Relaxed structures: amorphous SiO2/HfO2 with an oxide layer of 50% Tm and 50% W

Each slab has the added oxide between SiO2 below and HfO2 above. Learned potentials melted, quenched and relaxed it. DFT then relaxed only its middle, for up to 12 steps.

A slab (Hf24O114Si24Tm4W4), relaxed in r2SCAN:
170
Lattice="10.5 0 0 0 10.5 0 0 0 30" pbc="T T F"
O 7.487 4.775 5.262
O 4.785 4.361 5.371
O 6.222 2.207 5.534
O 2.153 3.563 5.731
O 9.976 4.324 5.695
O 9.567 6.902 5.727
Si 6.265 3.812 5.82
O 1.538 8.068 5.947
O 0.274 1.742 6.021
Si 8.825 5.439 6.025
O 9.984 9.557 6.116
O 6.051 10.086 6.094
O 8.296 1.01 6.188
Si 0.625 3.317 6.265
Si 3.409 4.463 6.254
O 2.889 5.972 6.276
O 4.306 8.141 6.351
Si 6.728 1.001 6.518
Si 10.488 8.053 6.465
Si 9.77 0.587 6.608
Si 2.859 7.511 6.715
Si 5.507 8.925 7.097
O 6.395 3.799 7.441
O 8.242 5.737 7.511
O 6.797 7.999 7.535
O 0.604 3.731 7.819
O 3.838 4.085 7.788
O 6.477 1.127 8.146
O 0.049 7.833 8.117
O 9.853 0.628 8.215
Si 7.15 6.618 8.328
O 2.609 7.785 8.299
Si 5.287 4.387 8.45
O 4.895 9.647 8.415
O 5.663 5.964 8.516
Si 1.282 8.152 9.139
Si 5.668 0.26 9.25
Si 0.853 3.651 9.419
Si 0.291 0.597 9.545
O 1.225 9.756 9.514
O 1.029 2.038 9.735
O 7.838 6.938 9.736
O 5.234 3.733 9.911
O 2.005 4.624 10.017
O 9.985 4.245 10.075
O 4.544 0.923 10.202
O 6.763 10.017 10.21
O 1.263 7.181 10.418
O 7.627 3.573 10.759
O 9.868 0.421 10.899
Si 2.074 5.906 11.096
Si 6.075 3.638 11.297
Si 8.959 4.315 11.283
Si 8.145 7.244 11.257
O 9.36 8.317 11.43
O 3.522 6.319 11.595
Si 4.633 1.048 11.831
Si 6.643 9.594 11.765
O 8.626 5.842 11.919
O 5.738 2.217 12.039
O 6.848 7.979 11.952
Si 9.476 9.805 12.013
O 5.941 4.819 12.319
O 1.138 5.451 12.374
O 5.292 10.141 12.4
O 7.939 10.322 12.469
O 3.243 1.206 12.58
O 9.425 3.629 12.652
Tm 9.027 1.744 13.399
O 1.721 3.051 13.389
Tm 4.727 6.127 13.372
O 10.216 10.145 13.376
Si 1.619 4.662 13.734
O 3.03 5.22 14.25
Tm 8.65 5.162 14.295
W 2.673 1.704 14.377
O 7.571 2.902 14.477
O 6.834 6.265 14.579
O 0.335 4.715 14.77
O 1.979 0.152 14.852
O 4.668 7.823 14.937
O 4.227 1.905 15.046
O 9.24 7.425 15.206
Tm 0.241 9.118 15.304
O 9.736 2.016 15.359
O 1.9 7.842 15.792
Si 8.252 2.611 15.917
O 1.825 2.751 15.923
Hf 7.449 7.558 15.994
O 8.843 4.098 16.339
W 3.585 7.893 16.343
W 0.318 3.533 16.542
O 7.312 9.431 16.648
O 7.621 1.728 17.043
O 0.08 10.205 16.996
O 3.928 9.425 17.158
O 0.678 5.093 17.347
O 3.957 6.45 17.365
O 7.287 6.391 17.541
O 10.42 2.472 17.922
Hf 7.252 0.146 18.232
O 5.491 1.222 18.662
Hf 0.587 0.168 18.774
O 2.37 1.231 18.779
O 5.716 3.977 18.776
O 9.723 7.344 18.777
O 2.258 3.971 18.952
Hf 3.961 5.095 19.034
O 2.069 9.252 18.954
O 5.821 9.282 18.969
Hf 3.968 10.46 19.123
O 9.163 4.533 19.239
Hf 7.263 5.34 19.176
O 9.076 9.776 19.16
Hf 0.562 5.415 19.391
O 2.461 6.398 19.628
O 5.404 6.312 19.839
O 7.683 1.628 19.926
Hf 5.76 2.547 20.281
W 9.267 8.215 20.276
O 0.328 1.588 20.361
Hf 2.249 2.558 20.38
Hf 9.207 2.838 20.417
O 7.801 6.92 20.407
Hf 2.028 8.072 20.522
Hf 5.95 8.087 20.5
O 4.012 1.389 20.686
O 4.013 3.986 20.831
O 0.264 6.909 20.836
O 3.966 9.026 20.81
O 7.343 3.972 20.922
O 0.564 4.065 20.917
O 0.349 9.346 20.865
O 7.6 9.224 20.987
O 2.225 2.85 22.555
O 5.727 2.847 22.554
O 9.222 2.849 22.552
O 2.229 8.1 22.559
O 5.723 8.098 22.553
O 9.224 8.098 22.556
O 9.224 0.125 22.75
O 2.226 5.378 22.75
O 5.725 5.375 22.747
O 2.225 0.128 22.751
O 5.723 0.126 22.752
O 9.225 5.377 22.75
Hf 0.474 4.265 23.037
Hf 3.975 4.263 23.036
Hf 7.474 4.263 23.036
Hf 0.474 9.514 23.04
Hf 3.974 9.513 23.041
Hf 7.473 9.513 23.038
Hf 2.225 1.6 24.14
Hf 5.724 1.601 24.14
Hf 9.223 1.601 24.137
Hf 2.227 6.849 24.142
Hf 5.725 6.85 24.138
Hf 9.225 6.85 24.141
O 0.472 2.897 24.511
O 3.976 2.896 24.512
O 7.475 2.897 24.514
O 0.474 8.146 24.515
O 3.978 8.145 24.518
O 7.472 8.146 24.512
O 0.474 0.456 24.565
O 3.973 0.454 24.567
O 7.475 0.455 24.562
O 0.476 5.704 24.564
O 3.976 5.702 24.563
O 7.475 5.704 24.562

A slab (Hf24O114Si24Tm4W4), relaxed in r2SCAN:
170
Lattice="10.5 0 0 0 10.5 0 0 0 30" pbc="T T F"
O 8.751 1.072 5.203
O 0.899 1.515 5.319
O 9.747 3.645 5.41
O 7.981 8.925 5.48
O 6.188 0.344 5.68
O 3.649 1.097 5.734
O 9.071 6.394 5.687
Si 9.928 2.061 5.79
Si 7.746 10.481 5.92
O 7.373 4.471 6.059
Si 8.949 4.845 6.192
Si 2.13 1.106 6.318
Si 8.864 7.868 6.362
O 10.311 8.581 6.441
Si 5.07 1.144 6.533
O 5.533 2.681 6.699
O 1.906 10.106 6.894
Si 6.373 3.944 7.209
O 9.815 1.931 7.419
O 8.029 0.079 7.526
O 2.064 2.247 7.451
O 5.334 5.141 7.55
Si 0.784 9.171 7.578
O 9.45 4.824 7.749
O 8.181 7.773 7.847
O 4.922 0.519 8.033
O 1.421 7.861 8.263
Si 9.256 0.728 8.358
O 7.304 3.575 8.503
O 10.433 10.126 8.59
O 3.167 4.187 8.7
Si 4.35 5.271 8.819
Si 2.384 2.801 8.915
O 3.718 6.763 8.898
Si 8.488 4.558 9.044
Si 2.696 7.912 9.336
Si 4.124 0.313 9.409
Si 7.989 7.51 9.427
O 3.346 9.394 9.351
O 3.14 1.564 9.626
O 7.799 5.92 9.557
O 8.729 1.265 9.727
O 1.085 2.989 9.869
O 6.67 8.213 10.138
O 5.176 5.052 10.215
O 9.241 3.952 10.298
O 9.294 8.012 10.269
O 5.15 0.383 10.655
O 2.437 7.565 10.917
Si 0.027 3.35 11.059
Si 8.639 1.128 11.313
O 4.726 2.843 11.373
Si 4.749 4.423 11.636
Si 5.598 1.521 11.718
O 7.2 1.774 11.657
Si 6.378 8.127 11.763
Si 9.133 8.494 11.831
O 8.802 10.102 11.771
O 9.88 2.033 11.902
O 3.369 5.272 12.049
O 4.961 7.335 11.975
O 0.651 4.347 12.109
Si 3.376 6.958 12.102
O 7.825 7.603 12.339
O 6.221 9.458 12.63
O 10.388 8.331 12.782
O 2.328 0.295 13.029
O 5.634 4.592 13.007
O 5.34 1.139 13.273
O 2.665 7.265 13.51
O 3.388 3.109 13.766
Tm 1.724 4.708 13.791
Si 6.336 10.475 13.886
Tm 1.356 8.94 14.02
W 2.46 1.544 14.293
O 7.774 0.47 14.351
O 0.998 2.739 14.488
W 5.023 4.258 14.769
Tm 9.452 1.729 14.861
O 8.52 3.558 14.864
O 0.437 5.86 15.143
O 5.505 9.689 15.089
O 1.049 0.352 15.238
O 5.607 2.812 15.419
O 3.63 0.965 15.465
O 3.439 4.837 15.619
O 6.097 5.406 15.626
O 0.275 8.456 15.964
Hf 8.019 4.679 16.294
O 8.67 6.654 16.436
W 10.471 6.813 16.569
W 4.755 10.061 16.736
O 9.783 1.473 17
O 3.008 9.676 17.142
Hf 1.07 0.508 17.33
O 1.729 6.581 17.307
O 5.547 0.972 17.394
O 9.71 4.392 17.365
O 2.188 2.009 17.513
O 7.297 3.489 17.742
Hf 3.155 5.109 17.66
O 5.535 8.764 17.685
Hf 9.244 2.845 18.529
O 4.22 3.665 18.515
O 4.054 6.567 18.59
O 10.238 7.283 18.665
O 1.681 4.469 18.853
Hf 5.902 2.523 18.994
O 1.063 9.745 19.013
Tm 2.1 7.812 19.095
O 7.733 1.456 19.195
O 7.635 6.994 19.326
O 4.174 1.359 19.436
O 0.462 1.79 19.362
Hf 2.523 2.596 19.463
Hf 5.49 7.663 19.555
Si 9.102 7.616 19.787
O 3.769 8.722 20.08
O 9.349 4.203 20.172
O 6.425 3.88 20.31
O 9.119 9.195 20.259
O 6.138 9.401 20.366
Hf 0.462 0.234 20.657
Hf 7.636 0.197 20.735
Hf 0.801 4.987 20.723
Hf 7.575 5.312 20.78
Hf 4.312 10.483 20.816
O 1.826 6.678 20.885
O 2.338 0.872 21.105
O 9.37 6.667 21.131
O 5.934 1.284 21.223
O 2.031 3.564 21.155
O 5.942 6.576 21.181
O 9.33 1.196 21.296
O 0.582 0.086 22.858
O 4.083 0.081 22.855
O 7.587 0.08 22.856
O 0.59 5.337 22.863
O 4.081 5.329 22.86
O 7.583 5.331 22.858
O 0.585 2.614 23.049
O 4.084 2.607 23.052
O 7.586 2.607 23.052
O 0.586 7.863 23.052
O 4.084 7.856 23.054
O 7.586 7.857 23.053
Hf 2.332 1.496 23.338
Hf 5.834 1.494 23.34
Hf 9.336 1.495 23.341
Hf 2.334 6.744 23.346
Hf 5.834 6.743 23.343
Hf 9.337 6.746 23.342
Hf 0.586 4.08 24.444
Hf 4.084 4.079 24.443
Hf 7.585 4.078 24.441
Hf 0.586 9.332 24.442
Hf 4.086 9.33 24.44
Hf 7.587 9.33 24.441
O 2.333 0.125 24.811
O 5.834 0.122 24.812
O 9.333 0.123 24.816
O 2.335 5.373 24.823
O 5.833 5.372 24.816
O 9.332 5.372 24.813
O 2.333 2.931 24.867
O 5.835 2.93 24.866
O 9.337 2.931 24.869
O 2.335 8.184 24.87
O 5.835 8.182 24.866
O 9.336 8.181 24.869

A slab (Hf24O114Si24Tm4W4), relaxed in r2SCAN:
170
Lattice="10.5 0 0 0 10.5 0 0 0 31" pbc="T T F"
O 8.5 3.417 5.425
O 6.526 1.433 5.944
Si 7.221 2.867 6.345
O 3.839 0.305 6.513
O 5.876 3.805 6.558
Si 9.366 3.855 6.815
Si 5.399 0.698 6.91
O 0.466 3.497 7.035
O 9.153 5.465 6.967
O 6.089 9.77 7.178
O 1.533 9.385 7.364
Si 2.679 0.043 7.661
O 8.234 2.994 7.697
O 3.312 3.668 7.658
O 7.688 7.738 7.755
O 1.906 1.447 7.893
Si 4.943 3.433 7.868
Si 1.785 3.06 7.96
O 5.182 1.82 8.1
Si 8.811 6.591 8.088
O 10.291 7.312 8.28
Si 6.584 8.789 8.345
Si 1.046 8.331 8.543
O 5.672 4.279 9.048
O 2.461 7.602 8.987
O 5.242 8.067 8.968
O 3.459 9.999 9.007
O 8.081 5.749 9.285
O 7.314 9.8 9.394
O 1.367 3.552 9.456
Si 3.756 8.474 9.539
O 0.505 9.265 9.757
Si 6.87 4.88 9.967
O 9.697 3.427 10.63
Si 7.084 0.203 10.737
O 8.373 1.165 10.788
Si 0.766 3.539 10.937
O 7.235 3.574 10.85
O 5.796 1.143 11.069
O 6.448 5.972 11.1
O 3.763 8.367 11.128
Si 8.481 2.692 11.329
Si 0.453 8.858 11.363
O 1.093 2.17 11.743
O 3.377 0.963 11.779
O 1.321 7.504 11.761
O 4.531 3.39 11.938
O 1.104 4.776 11.856
O 7.042 9.622 11.93
O 9.453 8.537 11.952
Si 4.736 1.78 12.128
Si 2.971 7.476 12.234
O 1.089 10.095 12.179
O 3.651 6.005 12.253
Si 1.898 0.98 12.401
Si 7.125 5.826 12.581
O 8.639 5.321 12.728
Si 8.062 8.765 12.787
O 8.557 2.551 12.942
Si 4.401 4.711 12.939
O 7.312 7.364 13.195
O 5.936 5.091 13.414
Tm 0.127 5.694 13.393
O 2.908 8.263 13.599
O 5.047 1.508 13.716
O 2.005 1.097 14.03
O 3.497 4.239 14.166
O 0.161 3.607 14.319
O 8.147 9.374 14.281
Si 9.257 2.78 14.366
O 0.049 8.874 14.612
O 9.475 1.242 14.933
O 5.226 7.555 14.935
Tm 2.08 9.561 14.922
Tm 2.224 3.034 15.112
O 1.621 6.212 15.2
Si 4.921 1.087 15.284
O 8.291 3.557 15.417
O 9.29 6.279 15.369
O 4.23 10.056 15.371
Tm 7.202 7.61 15.517
W 9.627 10.036 15.612
O 6.373 0.912 15.933
Si 4.592 8.545 15.985
O 3.882 1.987 16.173
O 3.046 8.145 16.439
W 8.68 5.065 16.506
O 6.983 5.61 16.464
O 0.579 10.372 16.576
W 2.495 6.218 16.765
O 8.437 9.25 16.777
O 2.418 4.32 16.892
O 5.812 8.72 17.054
O 10.171 3.974 17.21
O 4.198 6.218 17.573
Hf 6.815 10.468 17.63
O 5.118 3.716 17.942
O 8.821 6.003 18.131
O 1.307 6.267 18.067
O 8.242 1.196 18.173
O 5.086 0.864 18.308
W 4.211 2.38 18.537
Hf 1.091 4.092 18.519
O 2.307 2.173 18.584
Hf 4.93 5.771 19.37
O 3.118 4.482 19.57
O 7.114 9.874 19.642
O 2.955 9.925 19.738
O 10.375 2.081 19.814
O 6.747 4.527 19.767
O 10.359 9.933 19.829
O 10.234 4.736 19.933
Hf 8.742 0.691 19.985
Hf 8.33 5.848 20.039
O 6.563 7.024 20.015
Hf 1.504 0.671 20.088
O 4.745 2.479 20.366
O 4.006 7.09 20.405
O 8.772 7.451 21.132
O 8.199 2.166 21.239
Hf 3.175 8.646 21.238
Hf 6.841 8.697 21.223
O 1.441 7.563 21.254
O 1.802 2.219 21.361
Hf 6.629 3.404 21.372
Hf 10.256 3.387 21.395
Hf 3.109 3.72 21.431
Hf 10.383 8.621 21.434
O 8.408 4.63 21.819
O 5.063 9.49 21.802
O 8.478 9.937 21.837
O 1.404 4.638 21.93
O 4.972 4.615 21.859
O 1.442 10.095 21.888
O 3.225 3.467 23.51
O 6.721 3.47 23.513
O 10.227 3.474 23.509
O 3.226 8.718 23.501
O 6.726 8.722 23.506
O 10.226 8.724 23.51
O 3.228 0.745 23.704
O 6.728 0.75 23.699
O 10.227 0.75 23.696
O 3.226 5.992 23.698
O 6.727 5.997 23.7
O 10.225 6.001 23.707
Hf 1.473 4.882 23.992
Hf 4.976 4.878 23.991
Hf 8.477 4.884 23.994
Hf 1.476 10.132 23.988
Hf 4.978 10.132 23.988
Hf 8.477 10.133 23.988
Hf 3.227 2.216 25.095
Hf 6.727 2.215 25.094
Hf 10.228 2.217 25.09
Hf 3.227 7.466 25.085
Hf 6.727 7.468 25.089
Hf 10.227 7.471 25.095
O 1.475 1.067 25.517
O 4.979 1.069 25.516
O 8.478 1.067 25.516
O 1.473 3.509 25.467
O 4.972 3.511 25.47
O 8.479 3.509 25.464
O 1.479 6.32 25.518
O 4.976 6.319 25.512
O 8.474 6.321 25.523
O 1.479 8.761 25.461
O 4.976 8.761 25.46
O 8.476 8.763 25.462

A slab (Hf24O114Si24Tm4W4), relaxed in r2SCAN:
170
Lattice="10.5 0 0 0 10.5 0 0 0 30" pbc="T T F"
O 1.021 2.878 5.304
O 8.848 3.365 5.284
O 9.662 0.844 5.435
O 8.934 8.699 5.431
O 3.728 3.622 5.47
O 1.872 5.429 5.491
O 8.555 5.945 5.514
O 5.6 1.878 5.772
Si 10.038 2.383 5.824
O 6.349 4.383 5.766
Si 2.183 3.877 5.899
Si 7.954 4.515 6.03
O 3.03 7.819 6.118
Si 5.149 3.364 6.218
Si 9.135 7.288 6.233
Si 8.817 10.15 6.166
O 4.617 9.996 6.287
O 7.244 10.468 6.283
Si 1.817 6.752 6.446
O 0.26 7.228 6.411
Si 5.798 0.552 6.663
Si 4.233 8.568 6.953
O 5.679 7.827 7.148
O 10.024 2.492 7.452
O 2.139 3.711 7.52
O 8.171 4.303 7.646
O 8.223 7.359 7.592
O 9.385 9.998 7.667
O 4.959 3.397 7.846
O 2.187 6.271 7.957
O 5.723 0.973 8.245
Si 6.803 7.678 8.317
Si 9.48 3.697 8.394
O 0.044 4.913 8.496
O 3.749 8.803 8.467
O 1.15 9.013 8.465
Si 1.66 4.864 8.553
Si 10.202 9.527 8.949
Si 5.26 2.323 8.999
O 6.421 6.399 9.286
Si 2.477 8.847 9.435
O 6.964 8.922 9.353
O 10.459 0.363 9.857
O 3.947 2.264 9.923
O 6.467 2.78 9.926
O 9.01 3.371 9.893
O 9.436 8.493 9.931
O 2.34 4.479 9.959
O 2.601 7.551 10.398
O 2.441 10.169 10.391
Si 2.819 3.11 10.701
Si 7.986 8.809 10.661
O 1.526 2.161 10.8
Si 7.653 3.388 10.774
Si 1.196 0.594 10.872
Si 6.43 6.343 10.912
O 7.096 4.865 11.38
O 4.938 6.687 11.47
O 7.486 7.455 11.47
O 8.071 10.06 11.621
Si 3.398 7.198 11.784
O 8.004 2.568 12.102
O 3.323 3.514 12.181
O 0.736 0.221 12.389
O 2.623 5.998 12.525
O 3.165 8.481 12.738
Tm 9.09 0.775 12.977
Si 2.551 4.539 13.187
O 0.987 4.108 13.282
O 10.299 8.572 13.722
Hf 1.613 9.235 13.741
Tm 7.585 3.917 13.768
O 5.767 5.282 13.908
O 6.243 2.314 14.278
O 9.416 2.727 14.268
O 9.328 5.289 14.345
Si 10.39 4.012 14.484
O 7.944 0.035 14.686
O 3.185 4.523 14.667
O 5.076 10.316 14.871
O 1.88 0.272 14.97
Tm 9.152 7.459 15.023
W 6.408 0.833 15.252
O 2.034 8.023 15.42
W 5.649 5.624 15.618
O 0.711 3.925 15.889
O 7.072 6.801 15.878
O 4.429 7.023 15.927
O 7.077 4.377 16.056
Si 2.563 0.555 16.377
O 3.277 2 16.485
Hf 2.587 4.006 16.505
O 9.887 9.215 16.559
O 4.683 4.497 16.81
O 9.756 6.521 16.802
O 3.438 9.706 16.844
W 3.073 7.888 16.923
O 6.364 1.335 16.992
O 2.213 5.991 17.337
Hf 8.047 5.522 17.529
O 1.4 0.533 17.6
O 1.507 8.316 18.061
W 10.46 9.627 18.149
Tm 5.293 2.779 18.213
Hf 0.511 6.457 18.351
O 7.488 7.092 18.53
O 4.036 7.687 18.534
O 9.184 0.334 18.619
O 2.481 3.374 18.567
O 9.642 4.844 18.582
O 7.087 4.232 18.844
O 4.088 1.025 19.071
O 9.831 8.147 19.144
Hf 2.132 1.485 19.477
O 4.67 4.44 19.67
O 0.828 10.481 19.994
O 1.025 5.415 20.103
O 0.457 2.546 20.163
Hf 2.835 4.422 20.333
Hf 7.783 7.813 20.299
O 6.125 9.185 20.269
O 5.998 2.298 20.397
Hf 9.859 4.271 20.475
Hf 4.51 7.792 20.483
Hf 5.18 0.478 20.641
Hf 9.61 0.896 20.567
Hf 6.386 4.436 20.657
O 6.113 6.528 20.753
O 8.576 2.711 21.031
O 8.549 5.884 20.989
O 3.629 9.621 21.043
O 8.59 9.686 21.041
O 3.03 2.541 21.06
O 3.329 6.248 21.084
O 4.675 0.864 22.68
O 9.922 0.862 22.661
O 4.673 4.363 22.679
O 9.923 4.356 22.664
O 4.676 7.858 22.679
O 9.923 7.862 22.662
O 2.147 0.861 22.867
O 7.394 0.858 22.864
O 2.149 4.357 22.87
O 7.394 4.359 22.858
O 2.15 7.862 22.869
O 7.395 7.857 22.855
Hf 8.512 2.609 23.142
Hf 8.513 6.108 23.142
Hf 8.511 9.608 23.141
Hf 3.265 2.608 23.166
Hf 3.266 6.11 23.163
Hf 3.264 9.611 23.162
Hf 0.674 7.859 24.25
Hf 0.67 0.858 24.25
Hf 5.93 0.857 24.262
Hf 0.675 4.356 24.252
Hf 5.93 4.358 24.259
Hf 5.932 7.856 24.257
O 4.636 2.612 24.639
O 9.88 2.608 24.617
O 4.635 6.11 24.639
O 9.881 6.109 24.617
O 4.634 9.611 24.634
O 9.879 9.614 24.616
O 1.822 2.606 24.687
O 7.078 2.609 24.675
O 1.821 6.108 24.679
O 7.079 6.108 24.673
O 1.82 9.609 24.683
O 7.078 9.602 24.675

A slab (Hf24O114Si24Tm4W4), relaxed in r2SCAN:
170
Lattice="10.5 0 0 0 10.5 0 0 0 30" pbc="T T F"
O 0.058 4.29 5.199
O 0.013 8.662 5.191
O 9.067 2.102 5.307
O 8.322 10.027 5.269
O 1.52 6.485 5.441
O 8.272 7.332 5.464
O 2.578 8.879 5.53
O 6.614 1.457 5.588
O 2.605 4.09 5.564
O 8.034 4.657 5.661
Si 9.034 8.709 5.84
Si 8.101 0.973 5.943
Si 9.26 3.594 5.867
Si 1.323 4.971 5.938
Si 1.286 8.006 5.919
O 4.25 2.17 6.048
O 4.821 10.1 5.954
O 4.728 7.453 6.085
Si 5.319 1.043 6.444
O 4.949 4.838 6.386
Si 3.943 8.838 6.38
Si 3.852 3.66 6.476
Si 8.076 6.075 6.468
Si 5.199 6.271 7.09
O 6.773 6.34 7.352
O 9.481 3.463 7.485
O 9.29 6.03 7.549
O 1.049 8.034 7.531
O 9.126 8.83 7.465
O 8.233 0.871 7.566
O 1.112 4.947 7.566
O 5.707 0.946 8.034
O 3.523 3.583 8.036
O 3.565 8.89 7.959
Si 10.117 4.784 8.189
O 4.507 6.543 8.538
Si 10.39 8.672 8.467
Si 7.152 0.854 8.785
O 1.491 1.993 8.813
O 0.307 10.159 8.975
Si 3.823 7.852 9.176
Si 2.769 2.947 9.293
O 7.179 9.993 9.611
O 7.266 2.124 9.804
O 10.035 4.845 9.791
O 9.96 7.852 9.77
Si 1.073 0.771 9.857
O 2.428 7.783 10.022
O 2.347 4.318 10.095
O 3.598 2.084 10.339
O 4.872 8.077 10.489
O 2.22 10.331 10.681
O 0.302 1.482 11.067
Si 6.757 2.155 11.336
Si 10.141 5.372 11.305
Si 2.075 8.829 11.259
Si 9.697 8.123 11.362
Tm 6.637 9.364 11.474
Si 2.509 4.883 11.58
O 5.91 0.814 11.823
O 5.763 3.335 11.77
O 1.139 5.711 11.812
O 3.766 5.888 11.834
O 9.236 6.602 11.779
Si 4.338 7.388 11.942
O 0.657 8.553 11.949
O 8.609 9.111 11.889
O 9.691 4.116 12.237
Tm 4.193 2.122 12.299
O 8.069 2.174 12.296
O 3.208 8.478 12.399
O 2.517 3.605 12.614
Tm 0.681 2.417 12.803
O 5.663 7.535 12.842
Si 8.569 3.399 13.187
O 1.378 0.776 13.98
O 7.554 4.193 14.1
O 9.589 2.753 14.315
O 7.016 9.291 14.509
O 4 1.704 14.617
Hf 6.391 7.499 14.775
O 8.376 6.722 15.129
O 9.773 9.674 15.267
O 5.146 5.991 15.516
W 0.837 10.441 15.463
O 4.671 8.559 15.708
O 5.968 3.049 15.911
Hf 8.185 3.344 15.877
O 2.017 9.162 15.907
W 4.681 1.714 16.241
Tm 7.859 10.025 16.243
O 5.875 0.477 16.42
O 8.302 1.561 16.484
O 9.639 4.734 16.603
O 0.765 1.043 16.831
W 8.778 6.313 16.837
Hf 5.345 4.795 16.946
O 7.116 7.845 16.895
O 7.282 4.942 17.004
O 3.363 0.498 17.113
W 3.672 9.025 17.061
O 10.181 7.274 17.383
O 2.953 7.463 17.571
O 4.275 2.979 17.724
O 5.098 9.248 18.282
O 5.071 5.914 18.63
O 0.203 9.515 18.58
O 1.438 5.666 18.665
O 1.368 2.793 18.762
O 8.11 6.424 18.809
Hf 6.439 7.71 18.802
Hf 1.535 0.758 18.867
Hf 1.259 7.744 18.939
O 6.807 2.752 19.005
O 2.654 9.367 19.062
O 9.237 1.081 19.36
Si 1.128 4.248 19.352
O 7.69 9.045 19.499
Hf 4.962 2.461 19.678
O 3.387 1.155 19.781
O 9.983 4.278 19.762
Hf 8.477 2.745 19.983
Hf 9.429 9.767 20.16
O 4.99 7.766 20.347
Hf 3.92 5.99 20.361
O 10.214 7.735 20.408
Hf 4.339 9.801 20.364
Hf 9.053 6.017 20.506
O 0.844 0.318 20.72
O 5.728 0.775 20.655
O 4.826 4.12 20.714
O 2.1 4.415 20.697
O 2.276 7.179 20.879
O 7.643 4.543 21.037
O 8.107 1.924 21.769
O 0.19 2.489 22.015
O 3.189 10.009 21.994
O 10.43 5.688 22.116
O 8.185 6.755 22.168
O 8.357 9.586 22.224
O 4.768 5.969 22.285
O 5.673 9.343 22.366
Hf 1.276 4.138 22.53
Hf 6.702 0.689 22.633
Hf 1.561 0.792 22.566
Hf 6.26 4.45 22.551
O 5.565 2.529 22.706
Hf 1.168 7.399 22.787
O 0.71 9.368 22.902
O 2.588 2.688 23.057
Hf 6.839 7.872 23.313
Hf 9.259 2.374 23.476
O 2.204 5.594 23.536
O 7.893 3.869 23.598
Hf 9.048 5.682 23.693
Hf 4.047 9.509 23.769
Hf 9.432 9.652 23.934
O 6.77 5.945 24
O 2.751 7.922 23.995
O 8.082 0.83 24.141
O 0.08 0.924 24.086
Hf 4.175 2.279 24.139
O 10.356 4.062 24.119
Hf 4.058 6.182 24.099
O 10.131 7.342 24.179
O 2.853 0.571 24.299
O 5.366 0.59 24.259
O 5.136 7.895 24.532
O 4.505 4.229 24.614
O 7.898 8.63 24.706
